Relaxed surfaces of FeNi5O6 (C2/m)

Miller indices refer to the conventional cell with roughly a = 5.1 Å, b = 8.9 Å, c = 5.1 Å, beta = 109.5°. A slab's termination, or an adsorbate's site, needn't be the most stable one. Unless it was free, the lattice is the bulk crystal's, which may come from another functional.

A (10-1) slab with OH added as an adsorbate (8 Fe, 1 H, 40 Ni and 49 O atoms, net moment 1 μB), relaxed in r2SCAN+U with the first 24 atoms held:
98
Lattice="5.9372 0 0 0.2226 17.829 0 0 0 20.5937" pbc="T T F"
O 1.477 0.018 5.828
O 1.584 8.93 5.833
Fe 6.1 13.38 5.842
Ni 2.969 1.486 5.931
Ni 5.933 1.478 5.921
O 4.431 2.927 5.913
O 1.491 2.993 5.903
Ni 3.021 4.463 5.946
Fe 5.987 4.466 5.855
O 4.545 5.929 5.902
O 1.615 5.997 5.922
Ni 3.071 7.443 5.924
Ni 0.108 7.451 5.934
O 4.562 8.906 5.92
Ni 3.079 10.402 5.926
Ni 6.043 10.395 5.919
O 4.548 11.841 5.895
O 1.602 11.899 5.889
Ni 3.134 13.377 5.913
O 1.724 14.912 5.902
O 4.659 14.851 5.883
Ni 0.222 16.363 5.928
Ni 3.185 16.357 5.915
O 4.678 17.821 5.92
O 3.13 13.374 7.938
O 0.031 1.484 7.997
O 3.008 1.522 7.995
Ni 1.509 2.971 7.984
Ni 4.496 2.959 7.978
O 3.018 4.449 8.026
O 5.986 4.445 8.033
Ni 1.54 5.944 7.984
Ni 4.523 5.942 7.987
O 3.047 7.423 7.997
O 5.984 7.378 8.001
Fe 1.591 8.913 7.995
Ni 4.554 8.913 7.995
O 0.13 10.395 7.987
O 3.117 10.439 7.994
Ni 1.623 11.894 7.988
Ni 4.599 11.884 7.973
O 6.101 13.365 8.031
Ni 1.66 14.844 7.974
Ni 4.637 14.846 7.983
O 3.167 16.34 7.992
O 6.108 16.299 7.987
Fe 1.712 17.816 7.987
Ni 4.675 17.822 7.99
O 4.548 8.906 10.047
O 1.48 0.006 10.146
O 4.458 0.012 10.053
Ni 0.02 1.486 10.118
Ni 2.993 1.462 10.111
O 1.558 2.985 10.086
O 4.456 2.979 10.07
Fe 2.99 4.483 10.136
Ni 5.985 4.462 10.104
O 1.571 5.914 10.064
O 4.472 5.915 10.096
Ni 3.037 7.437 10.149
Ni 6.014 7.421 10.126
Ni 3.088 10.381 10.109
Ni 6.049 10.391 10.127
O 1.595 11.84 10.089
O 4.583 11.883 10.097
Fe 3.124 13.367 10.106
Ni 6.095 13.367 10.102
O 1.67 14.862 10.092
O 4.662 14.902 10.097
Ni 3.174 16.347 10.119
Ni 6.134 16.346 10.111
O 1.574 8.901 10.153
O 3.059 4.403 12.086
O 5.932 4.413 12.101
O 0.079 1.526 12.167
O 3.008 1.462 12.195
Ni 1.511 3.001 12.211
Ni 4.517 2.955 12.161
Ni 4.527 5.935 12.211
O 3.019 7.387 12.184
O 5.959 7.456 12.154
Ni 1.574 8.886 12.19
O 0.169 10.449 12.19
O 3.108 10.391 12.192
Ni 1.636 11.876 12.167
Ni 4.608 11.885 12.174
O 6.09 13.379 12.164
Ni 1.646 14.837 12.175
Ni 4.609 14.83 12.163
O 3.108 16.283 12.179
O 6.108 16.351 12.2
Ni 1.704 17.821 12.179
Fe 4.541 8.909 12.27
O 3.131 13.355 12.256
Fe 4.669 17.815 12.257
Ni 1.509 5.941 12.48
O 1.323 5.585 14.319
H 1.966 6.03 14.876

A (10-1) slab with O added as an adsorbate (8 Fe, 40 Ni and 49 O atoms, net moment 2 μB), relaxed in r2SCAN+U with the first 24 atoms held:
97
Lattice="5.9372 0 0 0.2226 17.829 0 0 0 20.5937" pbc="T T F"
O 1.477 0.018 5.828
O 1.584 8.93 5.833
Fe 6.1 13.38 5.842
Ni 2.969 1.486 5.931
Ni 5.933 1.478 5.921
O 4.431 2.927 5.913
O 1.491 2.993 5.903
Ni 3.021 4.463 5.946
Fe 5.987 4.466 5.855
O 4.545 5.929 5.902
O 1.615 5.997 5.922
Ni 3.071 7.443 5.924
Ni 0.108 7.451 5.934
O 4.562 8.906 5.92
Ni 3.079 10.402 5.926
Ni 6.043 10.395 5.919
O 4.548 11.841 5.895
O 1.602 11.899 5.889
Ni 3.134 13.377 5.913
O 1.724 14.912 5.902
O 4.659 14.851 5.883
Ni 0.222 16.363 5.928
Ni 3.185 16.357 5.915
O 4.678 17.821 5.92
O 3.131 13.375 7.937
O 0.032 1.484 7.998
O 3.009 1.523 7.997
Ni 1.509 2.971 7.984
Ni 4.498 2.959 7.979
O 3.018 4.449 8.025
O 5.986 4.444 8.04
Ni 1.538 5.943 7.986
Ni 4.524 5.941 7.987
O 3.046 7.422 7.996
O 5.984 7.378 8.001
Fe 1.59 8.915 7.996
Ni 4.554 8.915 7.994
O 0.13 10.396 7.987
O 3.116 10.439 7.994
Ni 1.623 11.895 7.988
Ni 4.599 11.885 7.974
O 6.101 13.366 8.032
Ni 1.66 14.843 7.974
Ni 4.638 14.846 7.983
O 3.167 16.34 7.992
O 6.108 16.299 7.988
Fe 1.713 17.815 7.988
Ni 4.675 17.821 7.99
O 4.545 8.908 10.044
O 1.482 0.007 10.147
O 4.459 0.011 10.053
Ni 0.021 1.483 10.118
Ni 2.995 1.46 10.111
O 1.558 2.985 10.087
O 4.462 2.981 10.075
Fe 2.994 4.482 10.133
Ni 5.988 4.465 10.118
O 1.569 5.911 10.07
O 4.474 5.911 10.098
Ni 3.035 7.442 10.14
Ni 6.013 7.424 10.127
Ni 3.086 10.383 10.11
Ni 6.048 10.393 10.129
O 1.595 11.843 10.089
O 4.582 11.885 10.097
Fe 3.124 13.367 10.106
Ni 6.095 13.367 10.103
O 1.67 14.862 10.093
O 4.661 14.901 10.097
Ni 3.174 16.345 10.119
Ni 6.135 16.344 10.111
O 1.57 8.902 10.154
O 3.061 4.398 12.084
O 5.942 4.424 12.137
O 0.081 1.527 12.168
O 3.011 1.461 12.193
Ni 1.519 2.991 12.2
Ni 4.521 2.956 12.167
Ni 4.508 5.943 12.208
O 3.016 7.391 12.161
O 5.948 7.454 12.153
Ni 1.572 8.886 12.197
O 0.169 10.449 12.191
O 3.105 10.393 12.19
Ni 1.636 11.876 12.17
Ni 4.607 11.885 12.177
O 6.09 13.379 12.164
Ni 1.647 14.834 12.178
Ni 4.61 14.827 12.165
O 3.11 16.283 12.179
O 6.11 16.351 12.2
Ni 1.705 17.817 12.179
Fe 4.539 8.915 12.271
O 3.131 13.357 12.26
Fe 4.671 17.811 12.257
Ni 1.508 5.961 12.484
O 1.596 5.845 14.334

A (10-1) slab with O added as an adsorbate (8 Fe, 40 Ni and 49 O atoms), relaxed in r2SCAN+U with the first 24 atoms held:
97
Lattice="5.9372 0 0 0.2226 17.829 0 0 0 20.5937" pbc="T T F"
O 1.477 0.018 5.828
O 1.584 8.93 5.833
Fe 6.1 13.38 5.842
Ni 2.969 1.486 5.931
Ni 5.933 1.478 5.921
O 4.431 2.927 5.913
O 1.491 2.993 5.903
Ni 3.021 4.463 5.946
Fe 5.987 4.466 5.855
O 4.545 5.929 5.902
O 1.615 5.997 5.922
Ni 3.071 7.443 5.924
Ni 0.108 7.451 5.934
O 4.562 8.906 5.92
Ni 3.079 10.402 5.926
Ni 6.043 10.395 5.919
O 4.548 11.841 5.895
O 1.602 11.899 5.889
Ni 3.134 13.377 5.913
O 1.724 14.912 5.902
O 4.659 14.851 5.883
Ni 0.222 16.363 5.928
Ni 3.185 16.357 5.915
O 4.678 17.821 5.92
O 3.131 13.374 7.938
O 0.033 1.485 7.997
O 3.009 1.523 7.996
Ni 1.51 2.971 7.983
Ni 4.498 2.959 7.978
O 3.02 4.448 8.025
O 5.985 4.443 8.036
Ni 1.54 5.943 7.981
Ni 4.524 5.942 7.986
O 3.048 7.423 7.996
O 5.984 7.378 8
Fe 1.59 8.912 7.996
Ni 4.554 8.913 7.996
O 0.129 10.395 7.986
O 3.115 10.437 7.993
Ni 1.623 11.892 7.989
Ni 4.599 11.883 7.974
O 6.101 13.365 8.03
Ni 1.66 14.844 7.975
Ni 4.638 14.846 7.983
O 3.167 16.34 7.99
O 6.109 16.3 7.986
Fe 1.713 17.816 7.987
Ni 4.676 17.821 7.99
O 4.549 8.903 10.049
O 1.481 0.009 10.146
O 4.461 0.014 10.052
Ni 0.023 1.49 10.119
Ni 2.997 1.461 10.109
O 1.558 2.986 10.089
O 4.464 2.982 10.076
Fe 2.991 4.485 10.134
Ni 5.987 4.464 10.113
O 1.566 5.915 10.054
O 4.475 5.914 10.099
Ni 3.034 7.438 10.143
Ni 6.016 7.412 10.129
Ni 3.087 10.379 10.11
Ni 6.047 10.388 10.128
O 1.594 11.839 10.089
O 4.582 11.884 10.096
Fe 3.124 13.365 10.103
Ni 6.096 13.367 10.102
O 1.673 14.86 10.092
O 4.665 14.903 10.096
Ni 3.176 16.347 10.119
Ni 6.137 16.347 10.112
O 1.569 8.898 10.154
O 3.065 4.397 12.082
O 5.947 4.427 12.128
O 0.081 1.529 12.167
O 3.012 1.462 12.19
Ni 1.522 2.991 12.203
Ni 4.522 2.956 12.168
Ni 4.508 5.941 12.213
O 3.01 7.385 12.17
O 5.951 7.453 12.162
Ni 1.571 8.889 12.195
O 3.11 10.388 12.19
O 0.171 10.45 12.189
Ni 1.637 11.876 12.166
Ni 4.609 11.884 12.175
O 6.091 13.38 12.162
Ni 1.648 14.835 12.176
Ni 4.61 14.828 12.162
O 3.111 16.284 12.179
O 6.111 16.352 12.198
Ni 1.706 17.817 12.179
Fe 4.536 8.906 12.275
O 3.132 13.354 12.26
Fe 4.671 17.812 12.258
Ni 1.501 5.953 12.509
O 1.507 5.709 14.317

A (10-1) slab with O added as an adsorbate (8 Fe, 40 Ni and 49 O atoms, net moment 2 μB), relaxed in r2SCAN+U with the first 24 atoms held:
97
Lattice="5.9372 0 0 0.2226 17.829 0 0 0 20.5937" pbc="T T F"
O 1.477 0.018 5.828
O 1.584 8.93 5.833
Fe 6.1 13.38 5.842
Ni 2.969 1.486 5.931
Ni 5.933 1.478 5.921
O 4.431 2.927 5.913
O 1.491 2.993 5.903
Ni 3.021 4.463 5.946
Fe 5.987 4.466 5.855
O 4.545 5.929 5.902
O 1.615 5.997 5.922
Ni 3.071 7.443 5.924
Ni 0.108 7.451 5.934
O 4.562 8.906 5.92
Ni 3.079 10.402 5.926
Ni 6.043 10.395 5.919
O 4.548 11.841 5.895
O 1.602 11.899 5.889
Ni 3.134 13.377 5.913
O 1.724 14.912 5.902
O 4.659 14.851 5.883
Ni 0.222 16.363 5.928
Ni 3.185 16.357 5.915
O 4.678 17.821 5.92
O 3.131 13.374 7.937
O 0.031 1.484 7.997
O 3.007 1.522 7.996
Ni 1.509 2.972 7.985
Ni 4.495 2.961 7.979
O 3.018 4.449 8.027
O 5.987 4.446 8.037
Ni 1.54 5.943 7.986
Ni 4.523 5.941 7.99
O 3.048 7.422 7.998
O 5.985 7.379 8.002
Fe 1.592 8.913 7.996
Ni 4.555 8.914 7.995
O 0.131 10.396 7.987
O 3.116 10.439 7.994
Ni 1.624 11.894 7.988
Ni 4.599 11.884 7.974
O 6.101 13.366 8.031
Ni 1.66 14.844 7.974
Ni 4.638 14.847 7.982
O 3.167 16.34 7.992
O 6.108 16.3 7.987
Fe 1.712 17.816 7.988
Ni 4.674 17.822 7.99
O 4.551 8.909 10.046
O 1.479 0.006 10.145
O 4.457 0.012 10.053
Ni 2.992 1.462 10.11
Ni 5.955 1.485 10.118
O 1.556 2.985 10.087
O 4.455 2.981 10.072
Fe 2.987 4.487 10.142
Ni 5.983 4.461 10.113
O 1.57 5.913 10.067
O 4.476 5.914 10.1
Ni 3.04 7.44 10.149
Ni 6.016 7.424 10.127
Ni 3.09 10.383 10.108
Ni 6.051 10.393 10.127
O 1.597 11.842 10.089
O 4.585 11.885 10.096
Fe 3.125 13.368 10.106
Ni 6.097 13.368 10.102
O 1.671 14.862 10.092
O 4.662 14.903 10.096
Ni 3.174 16.347 10.119
Ni 6.135 16.346 10.111
O 1.576 8.903 10.152
O 3.059 4.395 12.093
O 5.926 4.4 12.118
O 0.075 1.522 12.166
O 3.002 1.456 12.194
Ni 4.512 2.947 12.167
Ni 1.512 2.992 12.203
Ni 4.524 5.938 12.213
O 3.029 7.401 12.177
O 5.969 7.457 12.155
Ni 1.58 8.894 12.19
O 3.112 10.398 12.191
O 0.173 10.453 12.191
Ni 1.638 11.879 12.168
Ni 4.611 11.888 12.175
O 6.091 13.381 12.163
Ni 1.647 14.836 12.176
Ni 4.61 14.829 12.164
O 3.108 16.282 12.179
O 6.109 16.349 12.199
Ni 1.702 17.816 12.179
Fe 4.544 8.918 12.275
O 3.133 13.357 12.257
Fe 4.668 17.811 12.257
Ni 1.5 5.97 12.488
O 1.291 5.607 14.253

A (10-1) slab with O added as an adsorbate (8 Fe, 40 Ni and 49 O atoms), relaxed in r2SCAN+U with the first 24 atoms held:
97
Lattice="5.9372 0 0 0.2226 17.829 0 0 0 20.5937" pbc="T T F"
O 1.477 0.018 5.828
O 1.584 8.93 5.833
Fe 6.1 13.38 5.842
Ni 2.969 1.486 5.931
Ni 5.933 1.478 5.921
O 4.431 2.927 5.913
O 1.491 2.993 5.903
Ni 3.021 4.463 5.946
Fe 5.987 4.466 5.855
O 4.545 5.929 5.902
O 1.615 5.997 5.922
Ni 3.071 7.443 5.924
Ni 0.108 7.451 5.934
O 4.562 8.906 5.92
Ni 3.079 10.402 5.926
Ni 6.043 10.395 5.919
O 4.548 11.841 5.895
O 1.602 11.899 5.889
Ni 3.134 13.377 5.913
O 1.724 14.912 5.902
O 4.659 14.851 5.883
Ni 0.222 16.363 5.928
Ni 3.185 16.357 5.915
O 4.678 17.821 5.92
O 3.13 13.375 7.937
O 0.032 1.484 7.997
O 3.009 1.523 7.996
Ni 1.51 2.972 7.984
Ni 4.497 2.96 7.979
O 3.019 4.448 8.027
O 5.986 4.443 8.036
Ni 1.539 5.943 7.983
Ni 4.523 5.941 7.988
O 3.047 7.422 7.995
O 5.983 7.378 8
Fe 1.59 8.913 7.995
Ni 4.553 8.914 7.994
O 3.116 10.439 7.993
O 6.066 10.396 7.987
Ni 1.623 11.893 7.988
Ni 4.598 11.884 7.974
O 6.101 13.365 8.031
Ni 1.66 14.844 7.974
Ni 4.637 14.846 7.983
O 3.167 16.34 7.992
O 6.108 16.299 7.987
Fe 1.713 17.816 7.987
Ni 4.675 17.822 7.99
O 4.545 8.907 10.046
O 1.482 0.007 10.146
O 4.459 0.013 10.053
Ni 0.021 1.485 10.117
Ni 2.995 1.462 10.11
O 1.558 2.986 10.086
O 4.462 2.983 10.074
Fe 2.99 4.487 10.139
Ni 5.987 4.466 10.111
O 1.569 5.911 10.056
O 4.473 5.913 10.097
Ni 3.033 7.438 10.143
Ni 6.012 7.422 10.124
Ni 3.086 10.381 10.109
Ni 6.047 10.391 10.127
O 1.594 11.84 10.089
O 4.581 11.884 10.096
Fe 3.124 13.366 10.106
Ni 6.095 13.367 10.102
O 1.671 14.861 10.092
O 4.663 14.902 10.097
Ni 3.175 16.347 10.118
Ni 6.136 16.345 10.111
O 1.57 8.901 10.152
O 3.066 4.394 12.088
O 5.947 4.425 12.124
O 5.949 7.458 12.149
O 0.082 1.528 12.166
O 3.011 1.461 12.193
Ni 1.522 2.99 12.198
Ni 4.523 2.956 12.163
Ni 4.514 5.943 12.213
O 3.009 7.386 12.171
Ni 1.569 8.887 12.193
O 0.167 10.449 12.189
O 3.106 10.39 12.19
Ni 1.635 11.875 12.168
Ni 4.608 11.884 12.175
O 6.09 13.379 12.163
Ni 1.647 14.835 12.176
Ni 4.61 14.827 12.163
O 3.11 16.283 12.179
O 6.111 16.35 12.199
Ni 1.706 17.817 12.178
Fe 4.535 8.91 12.273
O 3.131 13.354 12.255
Fe 4.671 17.812 12.257
Ni 1.499 5.957 12.498
O 1.419 5.738 14.307

A (10-1) slab with O2H added as an adsorbate (8 Fe, 1 H, 40 Ni and 50 O atoms, net moment 1 μB), relaxed in r2SCAN+U with the first 24 atoms held:
99
Lattice="5.9372 0 0 0.2226 17.829 0 0 0 20.5937" pbc="T T F"
O 1.477 0.018 5.828
O 1.584 8.93 5.833
Fe 6.1 13.38 5.842
Ni 2.969 1.486 5.931
Ni 5.933 1.478 5.921
O 4.431 2.927 5.913
O 1.491 2.993 5.903
Ni 3.021 4.463 5.946
Fe 5.987 4.466 5.855
O 4.545 5.929 5.902
O 1.615 5.997 5.922
Ni 3.071 7.443 5.924
Ni 0.108 7.451 5.934
O 4.562 8.906 5.92
Ni 3.079 10.402 5.926
Ni 6.043 10.395 5.919
O 4.548 11.841 5.895
O 1.602 11.899 5.889
Ni 3.134 13.377 5.913
O 1.724 14.912 5.902
O 4.659 14.851 5.883
Ni 0.222 16.363 5.928
Ni 3.185 16.357 5.915
O 4.678 17.821 5.92
O 3.13 13.377 7.939
O 0.03 1.486 8
O 3.01 1.525 8
Ni 1.509 2.971 7.985
Ni 4.496 2.962 7.983
O 3.016 4.443 8.03
O 5.985 4.437 8.04
Ni 1.538 5.94 7.981
Ni 4.523 5.936 7.982
O 3.045 7.42 7.985
O 5.985 7.375 7.993
Fe 1.588 8.922 8.001
Ni 4.555 8.922 7.987
O 0.13 10.401 7.986
O 3.115 10.443 7.993
Ni 1.623 11.894 7.991
Ni 4.599 11.884 7.978
O 6.101 13.368 8.033
Ni 1.66 14.843 7.975
Ni 4.637 14.845 7.984
O 3.167 16.342 7.993
O 6.108 16.301 7.989
Fe 1.712 17.815 7.987
Ni 4.675 17.821 7.99
O 4.55 8.916 10.026
O 1.481 0.012 10.148
O 4.459 0.016 10.056
Ni 2.995 1.462 10.112
Ni 5.955 1.484 10.119
O 1.559 2.988 10.092
O 4.459 2.99 10.095
Fe 2.991 4.49 10.145
Ni 5.99 4.465 10.126
O 1.566 5.898 10.062
O 4.475 5.89 10.076
Ni 6.016 7.435 10.099
Ni 3.038 7.451 10.098
Ni 3.08 10.379 10.121
Ni 6.054 10.389 10.146
O 1.593 11.845 10.097
O 4.584 11.886 10.099
Fe 3.125 13.362 10.111
Ni 6.095 13.365 10.107
O 1.671 14.865 10.094
O 4.661 14.905 10.099
Ni 3.173 16.345 10.12
Ni 6.135 16.344 10.112
O 1.571 8.912 10.168
O 3.034 4.415 12.126
O 3.061 7.371 12.07
O 5.922 7.43 12.092
O 0.075 1.53 12.171
O 3.012 1.468 12.199
Ni 1.517 2.979 12.184
Ni 4.52 2.966 12.176
O 5.966 4.436 12.174
Ni 4.513 5.951 12.178
Fe 4.53 8.915 12.241
O 0.158 10.446 12.213
O 3.119 10.401 12.197
Ni 1.634 11.86 12.175
Ni 4.607 11.879 12.182
O 6.091 13.381 12.169
Ni 1.646 14.829 12.177
Ni 4.608 14.822 12.165
O 3.107 16.286 12.182
O 6.109 16.354 12.202
Ni 1.701 17.813 12.178
Ni 1.577 8.833 12.303
O 3.128 13.36 12.259
Fe 4.667 17.808 12.255
Ni 1.517 6.051 12.448
O 1.575 6.604 14.308
O 1.648 8.089 14.282
H 0.856 8.293 14.796

A (10-1) slab with O2H added as an adsorbate (8 Fe, 1 H, 40 Ni and 50 O atoms, net moment 1 μB), relaxed in r2SCAN+U with the first 24 atoms held:
99
Lattice="5.9372 0 0 0.2226 17.829 0 0 0 20.5937" pbc="T T F"
O 1.477 0.018 5.828
O 1.584 8.93 5.833
Fe 6.1 13.38 5.842
Ni 2.969 1.486 5.931
Ni 5.933 1.478 5.921
O 4.431 2.927 5.913
O 1.491 2.993 5.903
Ni 3.021 4.463 5.946
Fe 5.987 4.466 5.855
O 4.545 5.929 5.902
O 1.615 5.997 5.922
Ni 3.071 7.443 5.924
Ni 0.108 7.451 5.934
O 4.562 8.906 5.92
Ni 3.079 10.402 5.926
Ni 6.043 10.395 5.919
O 4.548 11.841 5.895
O 1.602 11.899 5.889
Ni 3.134 13.377 5.913
O 1.724 14.912 5.902
O 4.659 14.851 5.883
Ni 0.222 16.363 5.928
Ni 3.185 16.357 5.915
O 4.678 17.821 5.92
O 3.131 13.374 7.937
O 0.03 1.482 7.994
O 3.01 1.524 7.996
Ni 1.506 2.973 7.984
Ni 4.499 2.961 7.979
O 3.017 4.448 8.021
O 5.985 4.443 8.042
Ni 1.533 5.944 7.985
Ni 4.527 5.942 7.992
O 3.047 7.423 7.992
O 5.984 7.38 8.005
Fe 1.587 8.911 7.996
Ni 4.557 8.912 7.995
O 3.117 10.437 7.995
O 6.066 10.398 7.986
Ni 1.624 11.893 7.987
Ni 4.598 11.884 7.972
O 6.101 13.366 8.03
Ni 1.66 14.844 7.973
Ni 4.637 14.846 7.982
O 3.167 16.34 7.991
O 6.108 16.299 7.987
Fe 1.713 17.817 7.986
Ni 4.674 17.822 7.989
O 1.481 0.007 10.144
O 4.457 0.012 10.053
Ni 0.019 1.486 10.114
Ni 2.994 1.467 10.108
O 1.549 2.984 10.077
O 4.466 2.984 10.079
Fe 3.003 4.496 10.109
Ni 5.984 4.472 10.14
O 1.56 5.913 10.064
O 4.481 5.913 10.097
Ni 3.039 7.44 10.123
O 1.56 8.903 10.148
O 4.554 8.905 10.052
Ni 3.087 10.381 10.108
Ni 6.048 10.392 10.123
O 1.596 11.842 10.088
O 4.582 11.885 10.095
Fe 3.124 13.368 10.104
Ni 6.096 13.368 10.1
O 1.671 14.862 10.091
O 4.663 14.903 10.096
Ni 3.175 16.348 10.117
Ni 6.135 16.347 10.109
Ni 6.006 7.404 10.161
O 3.024 4.376 12.04
O 2.997 7.43 12.115
O 0.072 1.522 12.166
O 3.01 1.461 12.19
Ni 1.513 2.977 12.181
Ni 4.518 2.967 12.166
O 5.963 4.431 12.18
O 5.97 7.442 12.226
Ni 1.573 8.898 12.184
O 3.115 10.398 12.189
O 0.168 10.454 12.193
Ni 1.637 11.88 12.164
Ni 4.609 11.887 12.172
O 6.091 13.381 12.164
Ni 1.646 14.838 12.173
Ni 4.61 14.83 12.161
O 3.109 16.284 12.179
O 6.111 16.349 12.198
Ni 1.703 17.817 12.175
Fe 4.55 8.909 12.254
O 3.131 13.358 12.257
Fe 4.669 17.814 12.251
Ni 4.438 5.934 12.36
Ni 1.574 5.949 12.471
O 3.667 5.745 14.287
O 2.181 5.804 14.316
H 3.875 6.481 14.873

A (10-1) slab (8 Fe, 40 Ni and 48 O atoms), relaxed in r2SCAN+U with the first 24 atoms held:
96
Lattice="5.9372 0 0 0.2226 17.829 0 0 0 20.5937" pbc="T T F"
O 1.477 0.018 5.828
O 1.584 8.93 5.833
Fe 6.1 13.38 5.842
Ni 2.969 1.486 5.931
Ni 5.933 1.478 5.921
O 4.431 2.927 5.913
O 1.491 2.993 5.903
Ni 3.021 4.463 5.946
Fe 5.987 4.466 5.855
O 4.545 5.929 5.902
O 1.615 5.997 5.922
Ni 3.071 7.443 5.924
Ni 0.108 7.451 5.934
O 4.562 8.906 5.92
Ni 3.079 10.402 5.926
Ni 6.043 10.395 5.919
O 4.548 11.841 5.895
O 1.602 11.899 5.889
Ni 3.134 13.377 5.913
O 1.724 14.912 5.902
O 4.659 14.851 5.883
Ni 0.222 16.363 5.928
Ni 3.185 16.357 5.915
O 4.678 17.821 5.92
O 3.131 13.373 7.939
O 0.029 1.472 7.983
O 3.012 1.519 7.998
Ni 1.51 2.971 7.994
Ni 4.498 2.96 7.989
O 5.988 4.449 8.039
O 3.015 4.456 8.002
Ni 1.536 5.943 7.992
Ni 4.525 5.941 7.994
O 3.046 7.427 7.998
O 5.984 7.391 7.986
Fe 1.59 8.915 7.991
Ni 4.554 8.916 7.991
O 0.129 10.4 7.989
O 3.117 10.443 7.996
Ni 1.624 11.896 7.986
Ni 4.599 11.886 7.971
O 6.101 13.363 8.033
Ni 1.661 14.845 7.973
Ni 4.637 14.847 7.981
O 3.166 16.334 7.992
O 6.109 16.293 7.989
Fe 1.712 17.818 7.987
Ni 4.675 17.82 7.99
Ni 0.024 1.462 10.118
Ni 2.999 1.467 10.104
O 1.496 2.915 10.087
O 4.525 2.92 10.097
Fe 3.017 4.454 10.1
Ni 5.987 4.453 10.102
O 1.507 5.986 10.095
O 4.541 5.989 10.1
Ni 3.043 7.432 10.119
Ni 6.004 7.445 10.112
O 4.544 8.923 10.059
Ni 3.087 10.389 10.107
Ni 6.05 10.399 10.121
O 1.595 11.842 10.096
O 4.583 11.884 10.103
Fe 3.124 13.368 10.105
Ni 6.096 13.367 10.102
O 1.67 14.852 10.098
O 4.664 14.893 10.101
Ni 3.176 16.341 10.118
Ni 6.136 16.339 10.109
O 4.673 17.815 10.057
O 1.581 8.919 10.154
O 1.71 17.811 10.152
Ni 1.531 2.95 12.149
Ni 4.517 2.956 12.149
O 0.078 1.517 12.204
O 3.021 1.462 12.203
O 3.024 4.431 12.171
O 5.983 4.457 12.17
Ni 1.522 5.931 12.156
Ni 4.503 5.926 12.153
O 2.986 7.362 12.19
O 5.982 7.437 12.217
Ni 1.578 8.907 12.178
O 0.167 10.443 12.198
O 3.112 10.38 12.206
Ni 1.636 11.88 12.167
Ni 4.609 11.886 12.174
O 6.09 13.372 12.172
Ni 1.647 14.833 12.176
Ni 4.61 14.827 12.164
O 3.11 16.274 12.189
O 6.111 16.341 12.209
Ni 1.706 17.808 12.177
Fe 4.676 17.808 12.249
Fe 4.547 8.906 12.251
O 3.131 13.346 12.264
